K2Na2PoTe (P4mm)

K2Na2PoTe was modelled from CsNaPo (P4/nmm; itself a constructed crystal) by replacing Cs by K, then making a 1 + 1 superlattice of Po and Te (001) planes (on the ordered crystal's own axes).

Method
VASP relaxed the cell in HSE06, with PBE PAW potentials (Na_pv, K_sv, Te_GW, Po_d), a 450 eV cutoff, Gaussian smearing of 0.02 eV, 25% exact exchange screened at 0.2 1/Å, and energies, forces and stresses corrected to twice the k-points along each axis by r2SCAN's change. A copy was also relaxed with r2SCAN (VASP).

Computing times, on virtual CPUs of a shared AMD EPYC server
Method | k-points | One run
HSE06 (VASP) | 3×3×2 | 5.6 min on 2 CPUs
r2SCAN (VASP) | 5×5×3 | 3.7 min on 1 CPU
mBJ+SOC (VASP) | 5×5×3 | 9 min on 2 CPUs
r2SCAN-L (VASP) | 5×5×3 | 4.2 min on 2 CPUs
sX-LDA (VASP) | 3×3×2 | 12 min on 1 CPU
One run is the wall time to compute the 6-atom cell from scratch, at fixed geometry with those k-points, plus any analysis of its bands, orbitals and charges, which differs between methods. Semilocal runs correct the energies, forces and stresses of HSE06 (VASP) for a coarse k-mesh, and a single run's time leaves them out.

Spin-orbit coupling is left out of the properties listed below, though the crystal holds Te. Spin-orbit coupling splits the 6p bands of Po by 2 eV or more, so the gaps, masses and densities of states of a method without it are rough. Optical values are for the mean permittivity over polarisations, from direct transitions, broadened by 0.1 eV or more, and lack excitons, local fields and phonons. They have a k-mesh of their own (10×10×6), which can leave them a few per cent off. For HSE06 they come from its own bands, often on a coarser mesh. The onset of absorption is not the band gap. In tests on known crystals, it was typically 23% too low in PBEsol and 8% too low in r2SCAN, but 9% too high with the hybrid HSE06. The HSE06 k-mesh is coarse, which can put its gap about 0.05 eV off.

Structure
The crystal is tetragonal (P4mm). Its primitive cell in JSON:
{"lattice_angstrom": [[5.0977, 0.0, 0.0], [0.0, 5.0977, 0.0], [0.0, 0.0, 8.411]], "species": ["Na", "Na", "K", "K", "Te", "Po"], "fractional": [[0.0, 0.0, 0.9955], [0.5, 0.5, 0.9955], [0.5, 0.0, 0.3525], [0.0, 0.5, 0.6546], [0.5, 0.0, 0.7759], [0.0, 0.5, 0.226]]}

Stability
At 0 K, PBEsol in the program VASP finds no imaginary vibration at the zone centre.

Properties
Property | HSE06 | r2SCAN
Band gap (eV) | 2.27 | 2.15
Formation energy (eV/atom) | −1.059 | −1.139
Volume per atom (Å³) | 36.43 | 36.15
Onset of strong absorption (10 per μm), in eV | 3.45 | 3.27

In HSE06 the gap is direct; the valence edge is mainly Po p and Te p; the conduction edge is mainly Te s, Po s and Na s. All-electron WC in the program Elk disagrees on the band gap, giving 1.49 eV. PBEsol in the program VASP disagrees on the band gap, giving 1.53 eV.